Relaxed structures from a DFT study of an O vacancy near the interface of SiO2 on Si0.75Ge0.25(110) strained to Si

They can include metastable forms and reference structures, such as a clean host or a free molecule. Learned potentials proposed many of the starting structures, and made any amorphous part.

A periodic cell (Ge48H12O145Si256, charge +1, net moment 1 μB), relaxed in HSE06:
461
Lattice="10.8886 11.5491 0 -10.8886 11.5491 0 -0.1192 0.8476 31.2664" pbc="T T T"
Si 1.44 4.123 0.581
Si -2.943 6.093 0.641
Si 1.458 7.924 0.646
Si 1.498 11.895 0.636
Si 1.536 15.702 0.615
Si 2.829 6.039 0.688
Si -8.173 9.916 0.745
Si 2.726 9.898 0.714
Si -9.442 11.881 0.676
Si 7.905 13.726 0.65
Si -2.906 17.627 0.697
Si 2.886 17.63 0.728
Si 1.474 19.476 0.66
Si 6.709 8.026 0.817
Si -2.852 9.955 0.831
Si 8.031 9.957 0.793
Si -2.99 13.71 0.845
Si 2.894 13.785 0.797
Si -4.199 8.049 0.859
Si -4.303 11.782 0.938
Si 6.587 11.789 0.852
Si -8.093 13.782 0.891
Si -4.197 15.702 0.942
Si 6.665 15.702 0.855
Si -0.047 0.309 2.536
Si -1.428 2.215 2.476
Si -0.034 4.144 2.482
Si -1.427 6.049 2.482
Si 0.014 11.85 2.528
Si -1.353 13.761 2.545
Si 0.031 15.692 2.499
Si -1.376 17.589 2.505
Ge 0.002 7.963 2.567
Si -1.362 9.94 2.629
Ge 0.01 19.53 2.574
Si -1.392 21.48 2.619
Si 3.987 6.07 2.724
Si -6.935 9.903 2.741
Si 3.976 9.919 2.703
Ge -5.496 8.018 2.825
Ge 5.376 8.003 2.77
Si -5.602 11.799 2.837
Si 5.333 11.809 2.797
Si 4.042 13.745 2.806
Ge 5.399 15.686 2.837
Si 4.039 17.619 2.753
Si -6.884 13.741 2.854
Ge -5.542 15.693 2.865
Si 1.255 4.176 4.502
Si -2.704 6.062 4.513
Si -2.741 13.753 4.505
Si 8.142 13.753 4.483
Si 1.291 15.723 4.521
Si -2.7 17.606 4.509
Si 2.64 6.06 4.618
Si 1.278 7.956 4.616
Ge -2.708 9.92 4.618
Ge 2.639 9.903 4.648
Ge 8.164 9.909 4.61
Si -9.683 11.823 4.562
Si -4.117 11.847 4.635
Si 1.237 11.821 4.56
Si 6.771 11.848 4.626
Si 2.662 17.614 4.626
Si 1.281 19.501 4.627
Si -4.069 7.965 4.699
Si 6.804 7.952 4.66
Ge -8.272 9.91 4.677
Ge -8.318 13.76 4.698
Ge 2.607 13.755 4.661
Si -4.042 15.692 4.681
Si 6.851 15.692 4.682
Si -0.057 0.245 6.527
Ge -1.436 2.174 6.49
Ge -0.039 4.161 6.509
Si 4.067 6.048 6.507
Si -1.405 6.101 6.476
Si -0.043 11.798 6.521
Ge -1.428 13.723 6.507
Ge -0.029 15.708 6.511
Si -1.403 17.643 6.476
Si 4.077 17.604 6.52
Si -5.463 7.984 6.59
Si -0.04 7.989 6.557
Si 5.423 7.972 6.564
Si -6.815 9.908 6.586
Si -1.383 9.9 6.595
Si 4.08 9.901 6.566
Si -5.44 11.814 6.578
Si 5.452 11.81 6.567
Ge -6.824 13.763 6.618
Ge 4.075 13.762 6.601
Si -5.432 15.702 6.571
Si 5.461 15.704 6.569
Si -0.042 19.532 6.561
Si -1.392 21.439 6.586
Ge -2.775 6.07 8.432
Ge -2.774 17.613 8.43
Si 1.327 4.112 8.487
Ge 2.708 6.055 8.476
Si -4.147 8.016 8.537
Si 1.331 8.002 8.475
Si 6.741 8.008 8.515
Si -8.158 9.878 8.516
Si -2.75 9.904 8.507
Si 2.734 9.875 8.495
Si 8.137 9.899 8.5
Ge -9.552 11.819 8.48
Si -4.103 11.819 8.502
Ge 1.345 11.82 8.475
Si 6.788 11.817 8.491
Si -2.772 13.742 8.487
Si 8.116 13.743 8.476
Si 2.699 13.774 8.537
Si -4.122 15.654 8.502
Si 1.333 15.66 8.489
Si 6.768 15.656 8.5
Ge 2.711 17.607 8.484
Si 1.331 19.551 8.481
Si -8.198 13.774 8.552
Si -1.402 2.189 10.395
Si -0.016 4.085 10.413
Ge -1.346 6.065 10.4
Si 4.075 6.087 10.426
Si 0.015 8.023 10.429
Si -1.377 9.903 10.415
Si -0.037 11.82 10.438
Ge 5.403 11.813 10.441
Si -1.4 13.737 10.402
Si -0.012 15.633 10.412
Ge -1.341 17.611 10.396
Si 4.077 17.638 10.435
Si 0.017 19.572 10.434
Si -1.378 21.45 10.411
Si -0.041 23.369 10.443
Si -5.462 7.99 10.488
Si 5.427 7.985 10.467
Si -6.858 9.861 10.48
Si 4.035 9.86 10.453
Ge -5.49 11.814 10.454
Si -6.883 13.751 10.477
Si 4.011 13.75 10.465
Ge -5.478 15.673 10.464
Ge 5.413 15.675 10.463
Si 1.319 4.098 12.349
Ge 2.676 6.063 12.347
Si 1.349 11.802 12.349
Si -2.754 13.739 12.326
Si 8.135 13.741 12.32
Si 1.326 15.645 12.346
Ge -2.754 6.053 12.385
Si -4.143 7.993 12.438
Si 1.309 8.019 12.398
Si 6.751 7.988 12.416
Si -8.181 9.899 12.425
Ge -2.725 9.899 12.388
Si 2.708 9.896 12.39
Ge 8.165 9.898 12.384
Si -9.542 11.803 12.358
Si -4.111 11.834 12.405
Si 6.781 11.835 12.392
Si -8.213 13.734 12.401
Si 2.682 13.732 12.389
Si -4.102 15.64 12.409
Si 6.785 15.641 12.41
Ge -2.748 17.599 12.379
Ge 2.678 17.614 12.356
Si 1.311 19.57 12.406
Ge -1.361 2.212 14.25
Si 0.013 4.15 14.293
Si -1.354 6.059 14.303
Ge 4.11 6.058 14.317
Si -0.025 7.973 14.343
Si 4.047 9.913 14.338
Si -5.465 11.82 14.325
Ge 0.023 11.775 14.337
Si 5.428 11.822 14.308
Si -6.827 13.714 14.301
Si 4.065 13.716 14.29
Ge -1.36 13.76 14.253
Si -5.457 15.612 14.322
Si 5.43 15.617 14.323
Si 0.02 15.695 14.287
Si -1.34 17.604 14.293
Ge 4.109 17.613 14.33
Ge 0.024 23.326 14.347
Si -5.456 8.033 14.397
Si 5.436 8.025 14.367
Si -6.852 9.917 14.392
Si -1.396 9.858 14.371
Si -0.019 19.525 14.351
Si -1.393 21.409 14.369
Si 1.467 4.093 16.144
Si 1.472 15.644 16.138
Ge -2.802 6.05 16.195
Si 8.09 9.901 16.249
Si 6.768 11.819 16.236
Si 2.789 13.714 16.242
Si -4.131 15.626 16.248
Ge -2.788 17.587 16.177
Si 2.74 6.025 16.251
Ge 1.316 7.961 16.344
Si 6.725 7.999 16.344
Si -2.799 9.902 16.256
Si 2.719 9.911 16.297
Si -9.524 11.845 16.333
Si -4.125 11.815 16.252
Si 1.374 11.842 16.312
Si -8.103 13.713 16.256
Ge -2.674 13.728 16.278
Ge 8.214 13.737 16.272
Si 6.752 15.631 16.251
Si 2.74 17.581 16.266
Si -4.187 8.016 16.389
Si -8.172 9.92 16.377
Ge 1.314 19.516 16.361
Si -1.355 5.933 18.049
Si -1.356 17.48 18.042
Si 0.211 4.194 18.068
Si 0.205 15.739 18.053
Si -1.203 2.327 18.183
Si 4.062 5.967 18.177
Si -0.211 7.971 18.238
Si -1.457 9.971 18.159
Si -5.429 11.784 18.208
Si 0.003 11.802 18.247
Si 5.45 11.779 18.178
Si -6.76 13.718 18.199
Si 4.124 13.717 18.188
Si -1.194 13.867 18.183
Si -5.424 15.636 18.211
Si 5.461 15.64 18.216
Si 4.059 17.525 18.197
Si -0.22 19.52 18.249
Si -1.473 21.519 18.165
Si 5.326 7.915 18.296
Si 4.04 9.915 18.253
Si -0.024 23.357 18.255
Si -5.59 7.94 18.366
Si -6.885 9.965 18.383
O -2.269 17.04 19.346
O -2.269 5.497 19.354
H -7.677 13.717 19.376
H 3.203 13.702 19.361
O -2.208 14.297 19.412
O 8.668 14.303 19.408
O 1.079 4.341 19.478
O 3.143 5.978 19.539
O -2.337 10.12 19.548
O -4.443 11.728 19.526
O 6.42 11.72 19.508
O 1.064 15.886 19.466
O 3.107 10.081 19.602
O 8.535 10.126 19.554
O -10.033 11.57 19.627
O 0.919 11.561 19.598
O -4.474 15.629 19.564
O 6.41 15.636 19.569
O 3.137 17.512 19.557
O 6.113 7.699 19.748
O -4.771 7.688 19.794
O -7.764 10.266 19.761
Si -2.908 4.126 19.934
Si -2.903 15.668 19.927
Si 1.954 5.339 20.412
Si -3.44 10.869 20.449
Si 7.42 10.873 20.442
Si 1.94 16.867 20.412
Si 0.3 7.911 20.516
Si 1.847 10.571 20.481
Si 0.305 19.452 20.524
Si -9.117 10.64 20.581
O 1.061 6.553 20.99
O 1.062 9.261 21.009
O 1.054 18.085 20.999
O 1.079 20.794 21.015
H -1.019 7.92 21.174
H -1.011 19.469 21.191
Si -4.741 8.203 21.319
Si 6.113 8.203 21.274
O -4.202 9.726 21.299
O 6.648 9.726 21.281
O -2.635 4.149 21.5
O -2.779 11.903 21.498
O 8.064 11.912 21.498
O -2.636 15.702 21.496
O 2.529 16.014 21.639
O 2.559 4.523 21.656
O 2.289 11.37 21.798
O -6.215 8.235 22
O 4.637 8.214 21.954
O -8.952 11.45 21.965
O -3.881 18.776 22.234
O -3.857 7.237 22.292
O 3.275 13.621 22.542
O -7.8 13.651 22.555
O -5.894 15.492 22.583
O 4.997 15.589 22.585
Si -7.496 15.23 22.72
Si 3.417 15.225 22.702
Si -2.152 4.606 22.949
Si -2.143 16.146 22.944
O -1.68 6.16 23.029
Si -3.124 12.377 23.001
Si 7.698 12.398 22.993
Si 2.213 12.482 22.951
O 0.744 13.168 23.025
O -4.215 13.555 23.041
O 6.621 13.588 23.018
O -1.704 17.713 23.045
Si -8.804 12.539 23.148
O -0.915 3.708 23.436
O -0.873 15.266 23.398
Si -2.788 18.857 23.432
Si -2.756 7.282 23.494
O 0.707 1.682 23.645
Si -6.393 8.364 23.602
Si 4.444 8.354 23.555
Si -4.761 14.95 23.618
Si 6.105 14.989 23.615
O -2.462 20.447 23.605
O -2.413 8.87 23.672
O -1.762 12.814 23.738
O -3.493 4.384 23.849
O -3.791 11.164 23.795
O 7.006 11.181 23.768
O 9.043 12.809 23.763
O -3.481 15.919 23.847
O 3.245 9.348 23.925
Si -0.469 13.771 23.914
O -7.602 9.347 23.968
H 0.446 21.226 24.111
Si -0.682 2.29 24.176
O 4.07 6.892 24.161
O -5.011 8.924 24.248
O 5.834 8.914 24.188
H 0.349 9.64 24.207
O 2.934 15.559 24.222
O 4.117 18.453 24.206
O 2.972 4.039 24.252
Si -3.605 9.711 24.422
Si 7.224 9.723 24.367
O 2.554 11.789 24.382
O -8.201 11.799 24.458
Si 2.393 10.269 24.947
O 0.864 21.441 24.945
O -3.058 6.867 25.049
O 0.838 9.837 25.005
Si -8.453 10.281 24.974
O 5.337 14.831 25.044
O -3.108 18.489 25.012
O -5.512 14.815 25.057
Si -6.962 15.357 25.544
Si 3.879 15.353 25.528
Si 3.605 6.709 25.705
Si 3.586 18.265 25.725
O -0.788 2.545 25.781
O 1.982 18.516 25.818
O 2.014 6.941 25.878
O 7.584 9.914 25.932
O -3.261 9.933 25.984
O -0.61 7.143 26.141
O -0.634 18.766 26.111
Si -2.128 18.184 26.241
O -1.853 4.887 26.333
O 4.051 5.256 26.263
Si -2.088 6.485 26.293
O 3.969 16.793 26.265
H 6.657 12.247 26.445
O -1.954 16.544 26.359
O 4.402 7.861 26.5
O -7.983 10.073 26.51
O 2.937 10.072 26.468
H -4.243 12.247 26.463
O -7.603 14.268 26.533
O 3.225 14.267 26.513
O -6.557 7.845 26.591
Si 0.797 7.088 26.929
Si 0.794 18.686 26.885
Si -1.435 3.458 26.953
Si -4.108 10.889 26.992
Si 6.787 10.89 26.971
Si 4.102 9.259 27.25
O -5.546 10.236 27.207
O 5.35 10.247 27.242
Si -6.813 9.277 27.293
O -2.769 7.044 27.644
O -2.787 18.667 27.644
O 8.135 14.364 27.651
Si -1.936 15.646 27.651
O -9.498 12.909 27.827
O 1.304 12.951 27.804
O -2.855 14.326 27.8
O 1.016 19.953 27.841
O 1.005 8.386 27.856
Si 2.595 13.906 27.938
O 0.823 17.438 27.898
O 0.861 5.859 27.96
Si -8.239 13.9 27.955
O -0.398 3.638 28.184
O -3.408 10.937 28.446
O 7.53 10.907 28.401
O -0.56 15.393 28.385
O -1.044 12.085 28.603
O 9.896 12.065 28.576
O 2.177 3.71 28.694
O -1.208 9.483 28.743
O 2.09 15.269 28.665
Si 0.782 4.524 28.829
O 3.896 8.765 28.79
O -3.098 16.435 28.782
O -1.177 21.012 28.754
O -3.532 4.969 28.943
O -7.041 8.897 28.854
O -7.146 13.127 28.878
O 3.678 13.129 28.855
Si 0.788 16.179 28.874
Si -3.476 6.566 29.006
Si 0.363 9.24 29.045
Si -10.326 12.17 28.995
Si 0.521 12.177 28.984
Si 7.442 14.923 29.004
Si -3.415 18.118 29.011
O -4.978 7.169 29.101
O 1.113 10.677 29.116
Si -1.969 10.857 29.122
Si 8.955 10.853 29.101
O 5.918 14.405 29.08
O -4.982 18.451 29.109
Si 0.397 20.784 29.062
O -5.128 14.689 29.217
Si -3.563 14.812 29.191
O 1.142 22.215 29.159
Si 4.771 7.875 29.823
Si -6.131 8.011 29.866
Si 4.764 13.672 29.922
Si -6.188 13.728 30.015
O -2.589 6.994 30.306
O 8.285 14.485 30.328
O -2.571 18.471 30.328
O 0.529 4.859 30.392
O -10.215 12.913 30.428
O 0.662 12.92 30.416
O 0.611 16.561 30.423
O 0.507 8.562 30.501
O -2.701 14.424 30.469
O 0.544 20.076 30.503
O 3.774 6.936 30.674
O 8.827 10.947 30.7
O -2.085 10.955 30.722
O 3.779 18.558 30.681
O 5.593 8.891 30.765
O 5.453 12.504 30.8
O -5.331 12.615 30.797
O -5.393 9.028 30.878
H 3.567 10.736 30.852
H -7.327 10.82 30.889
O 3.967 14.671 30.913
O -7.011 14.657 31.017
H -5.186 16.54 31.002
H 5.565 16.597 31.012

A periodic cell (Ge48H12O145Si256), relaxed in HSE06:
461
Lattice="10.8886 11.5491 0 -10.8886 11.5491 0 -0.1192 0.8476 31.2664" pbc="T T T"
Si 1.528 4.08 0.542
Si 1.472 15.597 0.483
Si -2.92 6.067 0.639
Si 1.503 11.846 0.627
Si -9.376 11.858 0.627
Si -2.929 13.692 0.595
Si 2.834 17.55 0.645
Si -2.911 17.602 0.62
Si 2.877 6.022 0.682
Si 1.474 7.881 0.67
Si -8.158 9.86 0.714
Si 2.736 9.86 0.722
Si 7.939 13.702 0.655
Si 1.46 19.431 0.651
Si -4.178 8.021 0.844
Si 6.727 8.013 0.835
Si -2.814 9.923 0.803
Si 8.072 9.927 0.806
Si -4.245 11.757 0.84
Si -7.959 13.737 0.754
Si 2.894 13.735 0.771
Si -4.188 15.659 0.823
Si 6.633 11.757 0.868
Si 6.688 15.673 0.851
Si -1.393 13.736 2.442
Si 0.016 15.653 2.428
Si 0.014 0.296 2.507
Si -1.383 2.194 2.466
Si 0.03 4.11 2.452
Si -1.388 6.01 2.467
Si 0.003 11.837 2.504
Si -1.391 17.558 2.458
Ge 0.02 7.937 2.582
Si -1.347 9.91 2.618
Ge 0.017 19.487 2.572
Si -1.341 21.467 2.613
Si 4.042 6.031 2.713
Si -6.894 9.895 2.696
Si 3.996 9.89 2.705
Si 4.006 17.574 2.69
Ge -5.505 7.974 2.79
Ge 5.406 7.981 2.79
Si -5.531 11.787 2.774
Si 5.343 11.789 2.789
Si -6.831 13.717 2.778
Si 4.043 13.721 2.785
Ge -5.468 15.655 2.803
Ge 5.399 15.664 2.818
Si 1.291 4.154 4.485
Si -2.685 6.034 4.493
Si -9.649 11.812 4.543
Si 1.236 11.808 4.539
Si -2.725 13.732 4.454
Si 8.161 13.737 4.465
Si 1.28 15.7 4.469
Si -2.682 17.584 4.489
Si 2.678 6.037 4.601
Si 1.306 7.932 4.618
Ge -8.239 9.896 4.638
Ge -2.706 9.892 4.598
Ge 2.648 9.893 4.645
Ge 8.19 9.901 4.596
Si -4.102 11.83 4.612
Si 6.785 11.834 4.617
Ge -8.27 13.741 4.636
Ge 2.608 13.741 4.642
Si 2.665 17.585 4.593
Si 1.302 19.485 4.61
Si -4.068 7.931 4.667
Si 6.833 7.938 4.67
Si -4.023 15.67 4.658
Si 6.857 15.673 4.663
Si -0.035 0.24 6.508
Ge -1.422 2.164 6.478
Ge -0.017 4.146 6.49
Si 4.087 6.038 6.502
Si -1.39 6.083 6.462
Si -0.038 11.783 6.505
Ge -1.422 13.71 6.47
Ge -0.021 15.694 6.481
Si -1.39 17.635 6.46
Si 4.079 17.586 6.495
Si -0.025 19.526 6.547
Si -5.455 7.965 6.567
Si -0.025 7.973 6.552
Si 5.439 7.968 6.568
Si -6.801 9.894 6.563
Si -1.378 9.88 6.578
Si 4.087 9.895 6.569
Si -5.426 11.802 6.557
Si 5.461 11.803 6.56
Ge -6.808 13.752 6.586
Ge 4.075 13.752 6.588
Si -5.413 15.689 6.552
Si 5.47 15.69 6.556
Si -1.375 21.435 6.577
Ge -2.765 6.062 8.419
Ge -2.764 17.613 8.419
Si 1.337 4.107 8.478
Ge 2.72 6.052 8.471
Si -4.142 8.007 8.521
Si 1.338 7.998 8.477
Si 6.748 8.009 8.523
Si -8.147 9.874 8.499
Si -2.743 9.896 8.496
Si 2.741 9.873 8.505
Si 8.146 9.899 8.493
Ge -9.541 11.817 8.469
Si -4.096 11.814 8.488
Ge 1.344 11.815 8.469
Si 6.791 11.816 8.489
Si -2.762 13.738 8.461
Si 8.125 13.739 8.466
Si -8.183 13.771 8.529
Si 2.7 13.77 8.529
Si -4.112 15.651 8.49
Si 1.333 15.656 8.471
Si 6.773 15.651 8.491
Ge 2.716 17.601 8.466
Si 1.337 19.548 8.473
Si -1.4 2.192 10.388
Si -0.009 4.088 10.406
Ge -1.341 6.067 10.394
Si 4.078 6.092 10.43
Si 0.02 8.027 10.432
Si -1.378 9.905 10.414
Si -10.924 11.825 10.434
Ge -5.482 11.818 10.447
Si -0.037 11.823 10.435
Ge 5.402 11.818 10.444
Si -1.401 13.741 10.386
Si -0.012 15.639 10.402
Ge -1.344 17.618 10.397
Si 4.076 17.641 10.425
Si 0.019 19.577 10.428
Si -1.376 21.455 10.409
Si -5.458 7.991 10.477
Si 5.43 7.992 10.479
Si -6.854 9.865 10.468
Si 4.032 9.865 10.477
Si -6.877 13.755 10.466
Si 4.006 13.755 10.464
Ge -5.47 15.679 10.459
Ge 5.415 15.677 10.457
Si 1.319 4.108 12.349
Si 8.132 13.75 12.314
Si -2.756 13.752 12.314
Si 1.315 15.661 12.346
Ge 2.675 17.626 12.35
Ge -2.75 6.063 12.381
Ge 2.674 6.076 12.353
Si -4.144 8.002 12.434
Si 1.306 8.033 12.409
Si 6.742 8.005 12.437
Si -8.18 9.91 12.416
Ge -2.725 9.91 12.393
Si 2.706 9.91 12.428
Ge 8.163 9.91 12.385
Si -9.544 11.813 12.353
Si -4.112 11.846 12.408
Si 1.342 11.812 12.356
Si 6.773 11.845 12.402
Si -8.21 13.744 12.395
Si 2.673 13.746 12.392
Si -4.106 15.654 12.415
Si 6.783 15.652 12.41
Ge -2.753 17.615 12.388
Si 1.306 19.582 12.404
Ge -1.367 2.227 14.244
Ge -1.365 13.781 14.242
Si 0.012 4.165 14.295
Si -1.354 6.078 14.305
Ge 4.097 6.082 14.335
Si -5.467 11.84 14.334
Ge 0.016 11.793 14.348
Si 5.413 11.838 14.322
Si -6.831 13.733 14.303
Si 4.054 13.734 14.295
Si -5.467 15.635 14.332
Si 5.423 15.634 14.324
Si 0.008 15.722 14.293
Si -1.361 17.633 14.317
Ge 4.101 17.63 14.331
Ge 0.021 23.342 14.346
Si -0.025 7.996 14.359
Si -5.462 8.05 14.392
Si 5.421 8.053 14.396
Si -6.854 9.936 14.385
Si -1.406 9.876 14.389
Si 4.024 9.935 14.407
Si -0.024 19.546 14.355
Si -1.404 21.427 14.376
Si 1.463 15.668 16.145
Si 1.464 4.113 16.151
Ge -2.816 6.077 16.186
Ge -2.825 17.63 16.205
Si 2.728 6.053 16.275
Si -2.816 9.926 16.278
Si 8.067 9.925 16.256
Si -4.132 11.845 16.271
Si 6.743 11.84 16.254
Si -9.522 11.868 16.331
Si 1.358 11.871 16.334
Si -8.097 13.736 16.267
Si 2.781 13.738 16.253
Ge -2.688 13.763 16.258
Ge 8.195 13.755 16.259
Si -4.15 15.656 16.266
Si 6.741 15.656 16.255
Si 2.734 17.604 16.272
Si -4.206 8.038 16.392
Ge 1.302 7.992 16.376
Si 6.668 8.046 16.401
Si -8.165 9.948 16.377
Si 2.706 9.947 16.407
Ge 1.313 19.544 16.364
Si -1.377 5.961 18.042
Si 0.183 4.219 18.057
Si 0.19 15.767 18.058
Si -1.373 17.506 18.053
Si -1.219 2.344 18.158
Si 4.037 6.001 18.215
Si -1.482 10.008 18.19
Si 5.444 11.819 18.219
Si -6.756 13.754 18.222
Si 4.116 13.756 18.202
Si -1.218 13.9 18.159
Si -5.425 15.681 18.248
Si 5.45 15.676 18.225
Si 4.04 17.554 18.216
Si -0.236 19.546 18.238
Si -1.482 21.544 18.159
Si -0.03 23.382 18.246
Si -0.243 8 18.257
Si -5.408 11.826 18.253
Si -0.034 11.845 18.251
Si -5.607 7.971 18.378
Si 5.25 7.984 18.386
Si -6.877 10.009 18.388
Si 3.96 10.029 18.448
O -2.294 5.511 19.339
H -7.688 13.747 19.387
H 3.19 13.753 19.373
O -2.253 14.309 19.373
O 8.63 14.309 19.366
O -2.262 17.059 19.373
O 1.022 4.371 19.482
O 6.439 11.76 19.529
O 1.041 15.91 19.477
O 3.113 5.965 19.573
O 8.53 10.139 19.551
O -2.321 10.192 19.602
O -10.037 11.61 19.617
O 0.823 11.638 19.638
O -4.429 11.777 19.582
O -4.476 15.677 19.605
O 6.392 15.662 19.584
O 3.119 17.518 19.576
O -4.787 7.73 19.805
O 6.082 7.7 19.798
O -7.767 10.307 19.754
O 3.103 10.392 19.831
Si -2.918 4.133 19.918
Si -2.896 15.682 19.946
Si 1.897 5.354 20.429
Si 1.901 16.903 20.428
Si 0.277 7.956 20.533
Si -3.429 10.921 20.519
Si 7.428 10.886 20.456
Si 0.27 19.499 20.514
Si -9.125 10.674 20.572
Si 1.714 10.725 20.634
O 1.026 6.588 20.999
O 1.066 9.292 20.994
O 1.01 18.128 20.982
O 1.072 20.826 20.978
H -1.037 7.977 21.201
H -1.045 19.531 21.178
Si -4.764 8.235 21.335
Si 6.107 8.218 21.322
O 6.647 9.74 21.287
O -4.209 9.753 21.324
O -2.591 4.13 21.472
O 8.086 11.908 21.516
O -2.55 15.651 21.5
O -2.775 11.93 21.608
O 2.453 4.519 21.681
O 2.449 16.09 21.697
O 4.631 8.248 22
O -6.241 8.258 22.012
O -8.948 11.476 21.951
O 1.751 11.529 22.035
O -3.892 7.247 22.297
O -3.901 18.792 22.286
O -7.829 13.661 22.592
O -5.981 15.533 22.562
O 4.877 15.457 22.555
O 2.896 13.685 22.664
Si -7.573 15.246 22.739
Si 3.276 15.246 22.767
Si -2.191 4.61 22.936
O -1.716 6.165 23.012
Si 7.691 12.385 23.008
O -4.313 13.579 23.022
O 6.605 13.568 23
Si -2.18 16.164 22.965
O -1.715 17.723 23.001
Si -3.208 12.413 23.096
Si -8.835 12.534 23.161
Si 1.914 12.561 23.28
O -0.975 3.718 23.482
Si -2.787 7.285 23.497
Si -2.79 18.842 23.48
O 0.678 1.695 23.633
Si -6.433 8.352 23.617
Si 4.449 8.355 23.606
Si -4.844 14.987 23.588
Si 6.046 14.961 23.573
O -0.983 15.292 23.588
O -2.468 8.877 23.684
O -2.471 20.432 23.658
O -3.583 4.412 23.761
O -3.902 11.167 23.817
O 6.996 11.167 23.772
O 9.013 12.815 23.8
O -3.579 15.974 23.778
O 0.589 13.26 23.932
O -7.664 9.305 23.988
O 3.221 9.312 23.981
O -1.968 12.892 24.007
Si -0.703 2.289 24.192
O 4.102 6.883 24.204
O 5.829 8.919 24.248
O 4.111 18.429 24.218
O 2.908 4.068 24.27
O -5.056 8.912 24.27
O 2.925 15.662 24.3
Si -3.66 9.715 24.434
Si 7.227 9.722 24.408
O -8.234 11.787 24.469
O 2.608 11.773 24.515
Si -0.801 13.925 24.46
H 0.404 9.117 24.809
H 0.395 20.73 24.849
O 0.797 21.598 24.846
O 0.782 9.993 24.867
Si 2.372 10.245 24.994
Si -8.499 10.272 24.98
O -5.572 14.843 25.035
O 5.333 14.83 25.028
O -3.053 18.414 25.039
O -3.05 6.847 25.055
Si -7.017 15.362 25.553
Si 3.902 15.367 25.565
Si 3.607 6.71 25.739
O -0.769 2.528 25.799
Si 3.619 18.252 25.755
O 2.007 6.981 25.851
O 2.016 18.496 25.874
O -3.291 9.931 25.99
O 7.592 9.949 25.963
O -0.591 7.131 26.138
O -0.584 18.674 26.119
O -1.829 4.87 26.343
O 3.988 5.245 26.302
Si -2.075 6.466 26.293
O -1.823 16.406 26.259
O 4.031 16.794 26.324
Si -2.068 18.004 26.261
O -8.005 10.032 26.51
O 2.874 10 26.519
H -4.224 12.262 26.502
H 6.647 12.272 26.48
O -7.646 14.247 26.516
O 3.275 14.23 26.507
O 4.388 7.841 26.57
O -6.51 7.853 26.581
Si -1.395 14.912 26.75
Si 0.815 7.022 26.937
Si 0.809 18.571 26.941
Si -1.422 3.435 26.967
Si -4.113 10.897 27.013
Si 6.766 10.908 26.991
O -5.567 10.271 27.223
O 5.316 10.271 27.199
Si -6.808 9.274 27.291
Si 4.089 9.259 27.287
O -2.747 7.028 27.645
O -2.695 14.316 27.561
O 8.141 14.344 27.65
O -2.733 18.55 27.624
O -9.49 12.841 27.812
O 1.422 12.811 27.792
O 0.92 5.736 27.877
O 1.005 8.277 27.918
Si -8.223 13.825 27.949
Si 2.684 13.806 27.935
O 0.883 17.311 27.919
O 0.991 19.852 27.893
O -0.307 15.06 27.968
O -0.4 3.592 28.213
O 7.493 10.91 28.432
O -3.381 10.897 28.452
O -0.981 12.007 28.55
O 9.886 12.032 28.562
O 2.186 3.611 28.733
O -1.195 9.418 28.738
O 2.199 15.154 28.692
O -1.211 20.986 28.723
Si 0.812 4.454 28.826
O -7.031 8.87 28.846
O 3.881 8.851 28.841
O -7.107 13.044 28.821
O 3.782 13.029 28.831
Si 0.794 15.95 28.752
O -3.495 4.949 28.943
Si -3.37 14.866 28.936
O -3.478 16.462 28.888
Si -3.459 6.545 29.004
Si -10.332 12.113 28.976
Si 0.579 12.092 28.967
Si 7.47 14.903 29.014
Si -3.445 18.058 28.98
O -4.966 7.133 29.085
Si 0.364 9.161 29.084
O 1.135 10.584 29.147
Si -1.932 10.811 29.104
Si 8.937 10.827 29.095
O -4.89 14.341 29.053
O 5.949 14.393 29.103
O -4.952 18.65 29.08
Si 0.348 20.729 29.067
O 1.116 22.152 29.14
Si -6.124 7.972 29.849
Si 4.789 7.956 29.845
Si -6.045 13.606 29.898
Si 4.816 13.61 29.927
O -2.574 6.978 30.302
O -2.53 14.448 30.274
O 8.32 14.465 30.333
O 0.507 16.29 30.316
O -2.562 18.487 30.283
O 0.574 4.866 30.371
O -10.209 12.863 30.406
O 0.698 12.854 30.39
O 0.484 8.501 30.549
O 0.468 20.062 30.529
O 3.777 18.512 30.643
O 3.801 6.966 30.662
O -2.019 10.91 30.707
O 8.844 10.918 30.698
O 5.541 8.971 30.848
H -7.325 10.73 30.848
O -5.359 12.442 30.78
O 5.526 12.455 30.801
O -5.377 8.975 30.867
H 3.57 10.723 30.857
O -6.856 14.59 30.898
O 3.991 14.584 30.915
H -5.285 16.563 30.977
H 5.594 16.559 31.001
